Relaxed point defects in CuInMo2O8 (P-1)

Each is one defect in a periodic cell, named by the atoms that it adds and removes. Nearby atoms may have rearranged, and its site needn't be the most stable one. Unless it was free, the lattice is the bulk crystal's, which may come from another functional.

Mo in place of one In atom (Cu8In7Mo17O64, charge +3), loosely relaxed in r2SCAN:
96
Lattice="-4.392 -9.9342 -0.0802 -10.8824 0.0463 0.0642 -0.4089 0.0259 -14.6631" pbc="T T T"
O -8.68 -8.921 -14.185
O -11.932 -3.799 -14.235
O -14.246 -8.823 -14.097
O -6.507 -4.026 -14.108
Mo -8.054 -8.551 -12.595
Mo -11.416 -3.606 -12.588
Mo -13.57 -8.486 -12.528
Mo -5.902 -3.596 -12.532
O -6.42 -9.247 -12.419
O -11.917 -9.099 -12.432
O -7.98 -6.78 -12.365
O -9.828 -4.347 -12.432
O -5.791 -1.839 -12.365
O -4.284 -4.416 -12.193
O -11.314 -1.888 -12.222
O -13.682 -6.687 -12.112
O -12.594 -4.381 -11.412
O -14.499 -9.276 -11.292
O -9.1 -9.212 -11.339
O -6.991 -4.168 -11.303
In -8.707 -5.403 -10.931
Mo -3.269 -5.401 -10.856
In -6.469 -0.393 -10.894
In -1.027 -0.455 -10.849
O -10.504 -6.534 -10.542
O -2.835 -1.564 -10.492
O -8.234 -1.505 -10.473
O -4.825 -6.367 -10.321
O -3.648 -4.038 -9.567
O -11.486 -8.865 -9.492
O -5.91 -8.827 -9.504
O -13.091 -6.278 -9.456
O -9.353 -3.931 -9.545
O -7.524 -6.36 -9.372
O -5.377 -1.521 -9.369
Mo -11.438 -7.138 -9.201
Mo -9.222 -2.203 -9.193
Mo -3.77 -2.219 -9.176
O -10.846 -1.444 -9.244
Mo -5.97 -7.137 -9.068
O -10.484 -6.666 -7.798
O -8.375 -1.9 -7.667
O -2.909 -1.643 -7.748
O -5.086 -6.627 -7.608
Cu -8.952 -7.47 -7.255
Cu -3.469 -7.354 -7.307
Cu -1.363 -2.453 -7.251
O -7.2 -7.988 -7.152
Cu -6.761 -2.638 -7.227
O -12.663 -7.939 -7.081
O -5.01 -3.154 -7.082
O -10.62 -3.163 -6.842
Mo -11.907 -7.663 -5.465
Mo -6.475 -7.706 -5.499
Mo -4.31 -2.744 -5.472
O -10.272 -8.378 -5.388
Mo -9.739 -2.732 -5.359
O -4.852 -8.411 -5.333
O -8.094 -3.441 -5.265
O -2.629 -3.36 -5.321
O -4.324 -1.01 -5.195
O -6.429 -6.001 -5.098
O -11.797 -5.946 -5.097
O -9.678 -0.989 -5.085
O -7.502 -8.444 -4.302
O -12.908 -8.369 -4.228
O -5.279 -3.444 -4.203
O -10.687 -3.374 -4.03
In -9.301 -9.509 -3.799
In -14.699 -9.482 -3.73
In -12.504 -4.465 -3.744
In -7.084 -4.514 -3.701
O -3.42 -5.684 -3.54
O -8.891 -5.676 -3.441
O -1.231 -0.764 -3.432
O -6.695 -0.718 -3.413
O -9.932 -8.087 -2.309
O -4.419 -8.099 -2.296
Mo -4.345 -6.307 -2.18
O -6.005 -5.604 -2.162
O -2.236 -3.192 -2.184
O -7.687 -3.125 -2.181
O -3.839 -0.684 -2.195
Mo -9.844 -6.308 -2.116
O -11.505 -5.561 -2.103
Mo -2.189 -1.376 -2.1
Mo -7.621 -1.333 -2.054
O -9.271 -0.622 -2.09
O -3.483 -5.83 -0.735
O -8.997 -5.898 -0.642
Cu -12.775 -4.735 -0.602
O -6.801 -0.861 -0.581
O -1.418 -0.86 -0.619
Cu -9.67 -9.855 -0.264
Cu -4.334 -9.781 -0.293
Cu -7.436 -4.994 -0.262

Mo in place of one In atom (Cu8In7Mo17O64, charge +2, atomic moments summing to 0.9 μB), loosely relaxed in r2SCAN:
96
Lattice="-4.392 -9.9342 -0.0802 -10.8824 0.0463 0.0642 -0.4089 0.0259 -14.6631" pbc="T T T"
O -8.703 -8.93 -14.19
O -11.952 -3.78 -14.204
O -14.221 -8.825 -14.119
O -6.473 -4.036 -14.109
Mo -8.057 -8.544 -12.607
Mo -11.373 -3.581 -12.573
Mo -13.549 -8.489 -12.542
Mo -5.863 -3.603 -12.536
O -6.424 -9.236 -12.45
O -11.892 -9.117 -12.428
O -7.977 -6.773 -12.396
O -9.774 -4.325 -12.439
O -5.759 -1.843 -12.377
O -13.614 -6.705 -12.174
O -4.238 -4.418 -12.227
O -11.268 -1.855 -12.21
O -12.506 -4.34 -11.399
O -14.491 -9.262 -11.298
O -9.088 -9.199 -11.337
O -6.955 -4.169 -11.306
In -8.681 -5.397 -10.935
Mo -3.222 -5.394 -10.884
In -6.45 -0.397 -10.891
In -1.022 -0.428 -10.855
O -10.483 -6.526 -10.538
O -8.222 -1.5 -10.474
O -2.822 -1.526 -10.484
O -4.853 -6.386 -10.328
O -11.48 -8.858 -9.491
O -5.941 -8.846 -9.511
O -13.089 -6.281 -9.451
O -3.674 -4.007 -9.541
O -9.336 -3.924 -9.542
O -7.552 -6.398 -9.391
O -5.39 -1.543 -9.384
O -10.835 -1.442 -9.254
Mo -11.436 -7.128 -9.212
Mo -9.216 -2.194 -9.199
Mo -3.762 -2.226 -9.192
Mo -5.958 -7.131 -9.125
O -10.52 -6.658 -7.781
O -8.405 -1.869 -7.654
O -2.935 -1.712 -7.71
O -5.151 -6.704 -7.584
Cu -8.984 -7.462 -7.254
Cu -3.493 -7.367 -7.322
Cu -1.347 -2.477 -7.271
Cu -6.79 -2.594 -7.225
O -7.273 -8.054 -7.088
O -12.693 -7.963 -7.059
O -5.068 -3.168 -7.026
O -10.619 -3.19 -6.841
Mo -11.929 -7.664 -5.46
Mo -6.487 -7.703 -5.498
Mo -4.319 -2.733 -5.458
O -10.295 -8.378 -5.373
Mo -9.748 -2.731 -5.364
O -4.871 -8.431 -5.33
O -8.103 -3.437 -5.263
O -2.651 -3.377 -5.304
O -4.319 -0.993 -5.188
O -6.43 -5.987 -5.112
O -11.821 -5.941 -5.103
O -9.687 -0.986 -5.093
O -7.498 -8.41 -4.258
O -12.922 -8.362 -4.207
O -5.281 -3.414 -4.167
O -10.693 -3.371 -4.028
In -9.291 -9.497 -3.798
In -14.715 -9.481 -3.739
In -12.51 -4.464 -3.74
In -7.077 -4.514 -3.717
O -8.893 -5.671 -3.457
O -3.427 -5.69 -3.535
O -1.24 -0.769 -3.437
O -6.692 -0.707 -3.405
O -9.933 -8.075 -2.311
O -4.428 -8.102 -2.29
Mo -4.353 -6.311 -2.177
O -6.013 -5.604 -2.157
O -2.242 -3.195 -2.182
O -7.692 -3.127 -2.197
O -3.843 -0.686 -2.192
Mo -9.838 -6.297 -2.123
O -11.503 -5.554 -2.101
Mo -2.193 -1.379 -2.1
Mo -7.629 -1.336 -2.061
O -9.28 -0.628 -2.105
O -8.973 -5.887 -0.662
O -3.485 -5.833 -0.736
Cu -12.775 -4.75 -0.569
O -6.827 -0.877 -0.575
O -1.414 -0.86 -0.625
Cu -7.39 -5.007 -0.292
Cu -9.704 -9.876 -0.233
Cu -15.21 -9.744 -0.222

In in place of one O atom (Cu8In9Mo16O63, charge +1), loosely relaxed in r2SCAN:
96
Lattice="-4.392 -9.9342 -0.0802 -10.8824 0.0463 0.0642 -0.4089 0.0259 -14.6631" pbc="T T T"
O -14.157 -8.896 -14.209
O -11.842 -3.935 -14.187
Cu -6.07 0.022 -14.245
O -6.62 -3.939 -14.146
O -8.871 -8.981 -14.026
Mo -13.41 -8.516 -12.682
Mo -5.822 -3.5 -12.656
O -11.748 -9.23 -12.632
Mo -8.016 -8.547 -12.562
O -4.187 -4.223 -12.585
Mo -11.151 -3.55 -12.627
O -6.379 -9.259 -12.539
O -13.321 -6.743 -12.483
O -9.527 -4.275 -12.48
O -5.738 -1.711 -12.507
O -7.863 -6.771 -12.394
O -11.049 -1.779 -12.417
O -14.388 -9.152 -11.372
O -12.205 -4.175 -11.361
O -6.73 -4.132 -11.295
O -8.965 -9.157 -11.204
In -3.109 -5.349 -11.158
In -0.87 -0.435 -11.015
In -8.443 -5.348 -10.923
In -6.383 -0.365 -10.935
O -2.683 -1.539 -10.664
O -10.212 -6.506 -10.527
O -8.133 -1.516 -10.538
O -4.707 -6.556 -10.307
O -5.943 -8.954 -9.579
O -11.528 -8.834 -9.641
O -3.75 -3.962 -9.588
O -12.859 -6.224 -9.453
O -9.227 -3.922 -9.546
Mo -3.69 -2.17 -9.386
O -5.33 -1.492 -9.445
O -10.736 -1.441 -9.371
Mo -11.308 -7.113 -9.318
O -7.32 -6.278 -9.292
Mo -5.825 -7.259 -9.169
Mo -9.123 -2.184 -9.25
O -2.939 -1.875 -7.818
O -10.624 -6.83 -7.703
O -8.309 -1.859 -7.703
In -3.024 -5.156 -7.611
Cu -8.922 -7.38 -7.374
Cu -1.503 -2.895 -7.266
O -7.181 -7.9 -7.18
Cu -4.159 -7.485 -7.218
Cu -6.755 -2.681 -7.222
O -13.146 -7.908 -6.787
O -5.138 -3.405 -6.771
O -10.62 -3.187 -6.815
Mo -6.561 -7.651 -5.501
O -4.91 -8.359 -5.367
Mo -12.146 -7.654 -5.352
O -10.532 -8.418 -5.333
Mo -9.809 -2.727 -5.309
Mo -4.476 -2.715 -5.26
O -8.167 -3.429 -5.18
O -4.547 -0.957 -5.233
O -12.017 -5.904 -5.071
O -6.489 -5.945 -5.09
O -2.783 -3.266 -5.076
O -9.752 -0.972 -5.07
O -7.635 -8.411 -4.354
O -13.031 -8.316 -3.991
O -10.781 -3.366 -3.997
O -5.418 -3.323 -3.918
In -9.465 -9.486 -3.787
In -14.796 -9.479 -3.703
In -12.59 -4.458 -3.597
In -7.181 -4.512 -3.603
O -3.536 -5.651 -3.482
O -1.305 -0.736 -3.47
O -8.956 -5.689 -3.402
O -6.823 -0.72 -3.271
O -10.016 -8.089 -2.289
O -4.535 -8.095 -2.28
O -3.917 -0.695 -2.303
Mo -9.915 -6.325 -2.071
Mo -4.439 -6.307 -2.118
O -11.571 -5.608 -2.084
O -6.1 -5.628 -2.115
O -7.881 -3.147 -2.104
O -2.28 -3.129 -2.12
Mo -2.265 -1.328 -2.113
O -9.44 -0.648 -2.026
Mo -7.787 -1.36 -1.949
O -3.568 -5.846 -0.674
O -9.109 -5.942 -0.569
O -1.526 -0.74 -0.642
O -7.032 -0.94 -0.438
Cu -15.2 -9.784 -0.289
Cu -12.873 -4.875 -0.263
Cu -7.665 -4.919 -0.077

In in place of one O atom (Cu8In9Mo16O63, charge +3), loosely relaxed in r2SCAN:
96
Lattice="-4.392 -9.9342 -0.0802 -10.8824 0.0463 0.0642 -0.4089 0.0259 -14.6631" pbc="T T T"
Cu -11.264 0.021 -14.586
O -11.979 -3.963 -14.185
O -6.667 -3.732 -14.228
Cu -6.098 -0.071 -14.154
O -14.281 -8.888 -14.041
O -8.938 -9.029 -13.869
O -4.226 -4.054 -12.753
Mo -5.862 -3.339 -12.755
O -7.992 -6.634 -12.552
Mo -11.38 -3.482 -12.631
O -11.826 -9.178 -12.523
Mo -13.509 -8.52 -12.523
Mo -8.069 -8.407 -12.505
O -9.683 -4 -12.464
O -11.409 -1.696 -12.498
O -5.778 -1.539 -12.543
O -6.447 -9.103 -12.409
O -13.478 -6.76 -12.222
O -6.723 -4.049 -11.382
O -12.384 -4.186 -11.35
O -14.44 -9.249 -11.23
In -3.385 -5.219 -11.248
In -8.513 -5.11 -11.152
O -9.032 -8.867 -11
In -0.979 -0.459 -10.962
In -6.445 -0.358 -10.897
O -5.11 -6.459 -10.565
O -10.357 -6.256 -10.615
O -2.843 -1.501 -10.599
O -8.224 -1.458 -10.508
O -7.823 -6.767 -9.614
O -3.76 -3.982 -9.585
O -5.858 -8.936 -9.507
O -11.1 -8.737 -9.518
Mo -9.853 -7.485 -9.504
O -9 -3.923 -9.455
O -10.866 -1.617 -9.387
O -5.404 -1.502 -9.427
Mo -6.026 -7.217 -9.272
Mo -3.771 -2.209 -9.299
Mo -9.152 -2.178 -9.205
O -10.108 -6.857 -7.892
O -5.155 -6.691 -7.821
O -2.902 -1.765 -7.816
O -8.395 -1.636 -7.695
Cu -12.067 -2.358 -7.638
Cu -3.553 -7.397 -7.278
In -12.769 -5.023 -7.349
Cu -6.771 -2.358 -7.308
O -7.285 -8.072 -7.077
O -10.524 -3.171 -7.011
O -5.122 -3.079 -7.026
O -12.848 -8.178 -6.809
Cu -9.121 -7.948 -6.659
Mo -6.525 -7.771 -5.47
Mo -4.326 -2.784 -5.461
O -4.875 -8.457 -5.37
O -2.725 -3.643 -5.411
Mo -9.798 -2.724 -5.426
O -10.325 -8.538 -5.284
Mo -12.007 -7.832 -5.307
O -11.936 -6.031 -5.235
O -8.146 -3.367 -5.246
O -6.442 -6.043 -5.145
O -4.192 -1.068 -5.083
O -9.804 -0.988 -5.135
O -7.505 -8.476 -4.198
O -5.323 -3.455 -4.201
O -10.814 -3.439 -4.195
O -12.957 -8.43 -3.983
In -7.128 -4.554 -3.775
In -14.818 -9.54 -3.692
In -12.571 -4.577 -3.704
In -9.258 -9.623 -3.636
O -3.489 -5.78 -3.558
O -8.931 -5.704 -3.548
O -1.3 -0.842 -3.4
O -6.685 -0.783 -3.321
O -9.919 -8.102 -2.318
O -4.574 -8.143 -2.319
Mo -4.439 -6.364 -2.189
Mo -9.835 -6.329 -2.17
O -11.515 -5.638 -2.172
O -6.083 -5.592 -2.166
O -2.281 -3.293 -2.198
O -7.712 -3.226 -2.169
O -9.355 -0.777 -2.17
O -3.849 -0.811 -2.076
Mo -2.204 -1.488 -2.041
Mo -7.696 -1.422 -2.026
O -8.968 -5.864 -0.731
O -3.566 -5.915 -0.749
Cu -7.397 -4.819 -0.599
O -1.408 -1.028 -0.559
Cu -12.88 -4.849 -0.533
O -7.032 -0.933 -0.496

In in place of one O atom (Cu8In9Mo16O63, charge -1), loosely relaxed in r2SCAN:
96
Lattice="-4.392 -9.9342 -0.0802 -10.8824 0.0463 0.0642 -0.4089 0.0259 -14.6631" pbc="T T T"
Cu -10.444 -9.831 -14.465
Cu -11.244 -0.343 -14.436
O -14.198 -9.149 -14.274
Cu -8.289 -4.837 -14.287
O -8.869 -8.918 -14.13
Cu -2.809 -5.148 -14.146
O -12.131 -4.062 -13.91
O -6.671 -3.976 -13.94
O -13.294 -6.818 -12.87
Mo -13.411 -8.584 -12.818
O -11.74 -9.299 -12.733
O -6.429 -9.067 -12.563
Mo -8.087 -8.419 -12.645
O -4.152 -4.396 -12.582
Mo -11.208 -3.418 -12.567
O -11.165 -1.593 -12.614
O -8.057 -6.625 -12.535
O -9.529 -4.133 -12.549
Mo -5.761 -3.611 -12.49
O -5.608 -1.834 -12.273
O -14.424 -9.029 -11.431
O -9.049 -9.024 -11.301
O -6.707 -4.264 -11.142
O -12.031 -3.877 -11.123
In -0.915 -0.335 -11.076
In -8.579 -5.257 -10.952
In -6.422 -0.324 -10.962
In -3.007 -5.584 -10.934
O -5.177 -6.642 -10.775
O -8.181 -1.532 -10.696
O -2.759 -1.369 -10.749
O -10.379 -6.249 -10.412
O -11.695 -8.827 -9.719
O -3.954 -3.67 -9.665
O -5.951 -8.993 -9.547
O -10.757 -1.415 -9.5
Mo -5.948 -7.238 -9.366
O -7.651 -6.554 -9.426
O -9.109 -3.853 -9.441
Mo -3.732 -1.967 -9.398
Mo -9.114 -2.088 -9.311
O -5.38 -1.198 -9.299
Mo -11.08 -7.259 -9.146
Cu -8.802 -7.331 -8.045
O -4.945 -6.691 -7.984
In -12.937 -5.182 -8.001
O -2.821 -1.753 -7.893
O -8.281 -1.528 -7.853
Cu -6.56 -2.123 -7.614
O -10.562 -7.091 -7.411
Cu -12.201 -2.674 -7.412
Cu -14.339 -7.5 -7.333
O -7.307 -7.998 -7.004
O -10.452 -3.078 -6.997
O -12.832 -8.381 -6.863
O -5.132 -3.039 -6.916
O -4.889 -8.441 -5.387
Mo -11.935 -7.786 -5.436
Mo -6.529 -7.713 -5.449
Mo -9.751 -2.733 -5.396
Mo -4.342 -2.73 -5.369
O -11.982 -6.008 -5.269
O -2.727 -3.498 -5.322
O -6.417 -5.976 -5.16
O -8.135 -3.446 -5.234
O -10.343 -8.501 -5.141
O -9.703 -0.994 -5.089
O -4.194 -1 -5.051
O -7.501 -8.389 -4.157
O -10.789 -3.45 -4.176
O -12.917 -8.357 -4.092
O -5.332 -3.407 -4.084
In -14.73 -9.477 -3.737
In -9.261 -9.53 -3.65
In -12.566 -4.59 -3.75
In -7.101 -4.553 -3.701
O -3.463 -5.748 -3.462
O -8.862 -5.731 -3.397
O -1.222 -0.763 -3.368
O -6.657 -0.76 -3.304
O -2.324 -3.211 -2.354
O -4.538 -8.15 -2.337
O -11.503 -5.704 -2.274
O -9.882 -8.123 -2.162
O -6.07 -5.676 -2.207
O -7.784 -3.166 -2.222
Mo -4.434 -6.379 -2.13
Mo -9.853 -6.338 -2.074
Mo -2.206 -1.458 -2.081
O -9.31 -0.698 -2.148
O -3.838 -0.741 -2.113
Mo -7.672 -1.398 -2.022
O -3.697 -5.977 -0.608
O -9.187 -5.82 -0.545
O -1.497 -1.151 -0.514
O -6.952 -1.006 -0.476

In in place of one O atom (Cu8In9Mo16O63, charge -3), loosely relaxed in r2SCAN:
96
Lattice="-4.392 -9.9342 -0.0802 -10.8824 0.0463 0.0642 -0.4089 0.0259 -14.6631" pbc="T T T"
Cu -11.23 -0.297 -14.422
O -14.217 -9.061 -14.261
Cu -6.09 0.046 -14.34
Cu -8.326 -4.791 -14.193
O -8.893 -8.988 -14.11
Cu -2.889 -5.162 -14.039
O -12.182 -4.056 -13.886
O -6.714 -3.906 -13.846
O -11.777 -9.343 -12.751
Mo -13.424 -8.566 -12.777
O -13.292 -6.802 -12.783
Mo -8.11 -8.427 -12.639
O -8.084 -6.63 -12.583
O -4.202 -4.412 -12.556
Mo -11.245 -3.391 -12.559
O -11.183 -1.564 -12.645
O -6.444 -9.056 -12.538
O -9.569 -4.109 -12.515
Mo -5.794 -3.608 -12.383
O -5.64 -1.834 -12.125
O -14.455 -9.07 -11.429
O -9.083 -8.98 -11.281
O -6.768 -4.322 -11.088
O -12.099 -3.781 -11.117
In -0.937 -0.357 -11.045
In -8.644 -5.31 -10.926
In -6.501 -0.265 -10.877
In -3.022 -5.533 -10.797
O -2.817 -1.33 -10.789
O -5.125 -6.659 -10.654
O -10.464 -6.226 -10.532
O -8.194 -1.571 -10.523
O -11.912 -8.701 -9.878
O -4.167 -3.606 -9.822
O -5.967 -9.063 -9.496
O -10.782 -1.456 -9.494
O -7.691 -6.632 -9.445
O -9.116 -3.908 -9.373
Mo -3.803 -1.945 -9.445
Mo -5.982 -7.303 -9.297
Mo -11.17 -7.198 -9.182
Mo -9.166 -2.151 -9.169
O -5.404 -1.086 -9.204
Cu -8.855 -7.355 -8.077
O -2.852 -1.855 -7.965
In -12.92 -5.356 -7.923
O -5.075 -6.811 -7.839
O -8.299 -1.582 -7.702
Cu -6.523 -2.09 -7.621
O -10.599 -7.186 -7.45
Cu -12.284 -2.93 -7.498
Cu -14.335 -7.505 -7.263
O -10.453 -2.949 -7.096
O -7.386 -8.045 -6.974
O -5.126 -3.09 -6.932
O -12.837 -8.45 -6.726
O -4.855 -8.509 -5.46
Mo -6.484 -7.744 -5.49
Mo -9.65 -2.689 -5.513
Mo -11.906 -7.804 -5.365
O -12.039 -6.004 -5.401
O -8.058 -3.486 -5.365
Mo -4.325 -2.688 -5.415
O -2.672 -3.367 -5.322
O -6.345 -6.007 -5.17
O -4.254 -0.94 -5.167
O -10.241 -8.392 -5.079
O -9.566 -0.98 -5.059
O -10.683 -3.453 -4.292
O -7.389 -8.426 -4.143
O -5.292 -3.353 -4.098
O -12.876 -8.308 -3.957
In -12.47 -4.576 -3.868
In -14.67 -9.451 -3.77
In -7.052 -4.537 -3.784
In -9.192 -9.508 -3.669
O -3.417 -5.666 -3.509
O -8.769 -5.758 -3.432
O -1.134 -0.789 -3.411
O -6.617 -0.71 -3.288
O -4.555 -8.085 -2.432
O -11.427 -5.752 -2.396
O -2.158 -3.249 -2.366
O -7.798 -3.142 -2.331
Mo -4.388 -6.323 -2.19
O -6.005 -5.577 -2.227
O -3.781 -0.838 -2.228
O -9.748 -8.124 -2.116
Mo -9.774 -6.336 -2.106
Mo -2.122 -1.492 -2.135
O -9.283 -0.666 -2.132
Mo -7.657 -1.39 -2.046
O -3.633 -5.978 -0.66
O -9.163 -5.719 -0.586
O -1.453 -1.113 -0.563
O -6.947 -1.081 -0.475

In in place of one O atom (Cu8In9Mo16O63, charge +2, atomic moments summing to 0.8 μB), loosely relaxed in r2SCAN:
96
Lattice="-4.392 -9.9342 -0.0802 -10.8824 0.0463 0.0642 -0.4089 0.0259 -14.6631" pbc="T T T"
O -6.631 -3.71 -14.261
O -12.001 -3.929 -14.185
Cu -6.089 -0.065 -14.188
Cu -0.654 -0.21 -14.141
O -14.424 -9.024 -13.89
O -8.948 -8.994 -13.929
Mo -5.881 -3.334 -12.752
O -4.243 -4.041 -12.709
O -7.833 -6.701 -12.563
Mo -11.365 -3.484 -12.633
O -6.423 -9.255 -12.506
O -11.884 -9.189 -12.487
Mo -13.567 -8.547 -12.452
Mo -8.036 -8.463 -12.546
O -9.678 -4.024 -12.518
O -11.377 -1.678 -12.469
O -5.791 -1.536 -12.544
O -13.543 -6.765 -12.263
O -12.357 -4.212 -11.356
O -6.792 -4.042 -11.416
In -8.53 -5.191 -11.183
In -3.376 -5.23 -11.237
O -14.457 -9.215 -11.088
O -8.995 -8.899 -11.072
In -0.998 -0.456 -10.884
In -6.405 -0.331 -10.896
O -10.21 -6.333 -10.674
O -5.11 -6.439 -10.562
O -2.831 -1.545 -10.574
O -8.2 -1.422 -10.469
O -3.739 -4.005 -9.576
O -5.957 -8.903 -9.52
O -11.087 -8.795 -9.474
O -7.794 -6.639 -9.509
O -9.06 -3.903 -9.514
O -5.399 -1.55 -9.45
Mo -9.896 -7.5 -9.349
Mo -6.044 -7.172 -9.264
Mo -3.767 -2.239 -9.268
O -10.865 -1.61 -9.341
Mo -9.149 -2.178 -9.208
O -10.361 -6.674 -7.811
O -5.137 -6.702 -7.81
O -2.896 -1.739 -7.801
In -12.278 -5.219 -7.632
Cu -12.089 -2.39 -7.562
O -8.418 -1.76 -7.64
Cu -3.485 -7.377 -7.39
Cu -6.756 -2.441 -7.323
O -5.072 -3.095 -7.081
O -7.321 -8.048 -7.027
O -10.587 -3.293 -6.956
O -12.81 -8.164 -6.857
Cu -9.176 -7.772 -6.759
Mo -6.502 -7.765 -5.46
Mo -4.308 -2.729 -5.503
O -4.879 -8.502 -5.393
O -2.685 -3.481 -5.36
Mo -9.795 -2.745 -5.426
O -10.309 -8.443 -5.29
Mo -12.007 -7.797 -5.335
O -11.945 -5.994 -5.275
O -8.144 -3.387 -5.251
O -9.827 -1.004 -5.173
O -4.248 -0.997 -5.168
O -6.385 -6.036 -5.123
O -7.495 -8.456 -4.192
O -5.313 -3.408 -4.247
O -10.769 -3.423 -4.141
O -12.967 -8.414 -4.026
In -7.089 -4.538 -3.783
In -14.818 -9.553 -3.707
In -9.263 -9.584 -3.682
In -12.574 -4.535 -3.744
O -8.901 -5.695 -3.564
O -3.482 -5.742 -3.586
O -6.682 -0.748 -3.357
O -1.279 -0.839 -3.32
O -4.589 -8.108 -2.401
O -9.903 -8.078 -2.323
Mo -9.825 -6.303 -2.19
Mo -4.424 -6.345 -2.218
O -11.507 -5.618 -2.215
O -6.062 -5.562 -2.16
O -2.308 -3.304 -2.197
O -7.68 -3.211 -2.188
O -9.33 -0.784 -2.224
Mo -7.675 -1.405 -2.055
O -3.897 -0.824 -2.138
Mo -2.255 -1.501 -2.015
O -3.529 -5.956 -0.771
O -8.974 -5.824 -0.745
Cu -7.398 -4.8 -0.592
Cu -12.867 -4.868 -0.532
O -1.579 -1.076 -0.473
O -7.028 -0.907 -0.518

In in place of one O atom (Cu8In9Mo16O63, charge -2, atomic moments summing to 0.9 μB), loosely relaxed in r2SCAN:
96
Lattice="-4.392 -9.9342 -0.0802 -10.8824 0.0463 0.0642 -0.4089 0.0259 -14.6631" pbc="T T T"
Cu -10.48 -9.87 -14.426
Cu -11.223 -0.294 -14.418
O -14.209 -9.06 -14.258
Cu -8.338 -4.816 -14.191
O -8.883 -8.977 -14.122
Cu -2.895 -5.16 -14.049
O -12.187 -4.065 -13.882
O -6.735 -3.915 -13.851
O -11.773 -9.341 -12.756
Mo -13.421 -8.568 -12.773
O -13.296 -6.801 -12.779
O -6.433 -9.06 -12.551
Mo -8.1 -8.432 -12.648
O -8.076 -6.637 -12.567
O -4.223 -4.414 -12.569
Mo -11.25 -3.405 -12.556
O -11.186 -1.577 -12.644
O -9.577 -4.123 -12.517
Mo -5.818 -3.614 -12.391
O -5.651 -1.843 -12.127
O -14.459 -9.067 -11.428
O -9.059 -9.01 -11.294
O -6.789 -4.329 -11.096
O -12.091 -3.804 -11.106
In -0.935 -0.363 -11.057
In -3.046 -5.517 -10.862
In -8.66 -5.319 -10.914
In -6.487 -0.268 -10.899
O -2.807 -1.331 -10.774
O -5.157 -6.664 -10.715
O -8.194 -1.571 -10.572
O -10.449 -6.267 -10.521
O -11.893 -8.737 -9.885
O -4.171 -3.597 -9.822
O -5.954 -9.027 -9.52
O -10.783 -1.447 -9.486
O -7.649 -6.597 -9.401
O -9.137 -3.891 -9.382
Mo -3.805 -1.942 -9.44
Mo -5.949 -7.275 -9.319
Mo -9.155 -2.132 -9.212
O -5.41 -1.092 -9.215
Mo -11.104 -7.268 -9.148
In -12.849 -5.326 -8.053
Cu -8.808 -7.337 -8.027
O -4.97 -6.756 -7.907
O -2.868 -1.85 -7.949
O -8.312 -1.586 -7.735
Cu -6.523 -2.068 -7.637
O -10.569 -7.157 -7.395
Cu -12.325 -2.913 -7.403
Cu -14.326 -7.533 -7.262
O -7.313 -8.023 -6.972
O -10.488 -2.985 -7.037
O -5.14 -3.068 -6.921
O -12.827 -8.475 -6.781
Mo -6.469 -7.733 -5.457
Mo -9.684 -2.71 -5.476
O -4.83 -8.475 -5.439
Mo -11.901 -7.779 -5.431
O -12.019 -5.993 -5.355
O -8.085 -3.488 -5.351
Mo -4.331 -2.687 -5.405
O -2.685 -3.394 -5.311
O -6.34 -5.996 -5.155
O -4.245 -0.94 -5.152
O -10.283 -8.422 -5.079
O -9.596 -0.992 -5.062
O -10.706 -3.464 -4.257
O -7.406 -8.419 -4.141
O -5.307 -3.348 -4.098
O -12.863 -8.308 -4.043
In -14.664 -9.456 -3.762
In -12.498 -4.572 -3.825
In -7.061 -4.53 -3.767
In -9.202 -9.518 -3.658
O -3.425 -5.676 -3.503
O -8.774 -5.759 -3.427
O -1.143 -0.773 -3.401
O -6.624 -0.711 -3.294
O -4.553 -8.092 -2.435
O -11.435 -5.745 -2.385
O -2.166 -3.239 -2.346
O -7.804 -3.138 -2.321
Mo -4.4 -6.329 -2.184
O -6.017 -5.586 -2.222
O -3.784 -0.826 -2.206
O -9.772 -8.129 -2.127
Mo -9.785 -6.341 -2.108
Mo -2.125 -1.478 -2.12
O -9.281 -0.65 -2.133
Mo -7.657 -1.385 -2.045
O -3.647 -5.989 -0.656
O -9.173 -5.751 -0.582
O -1.456 -1.099 -0.552
O -6.943 -1.07 -0.478
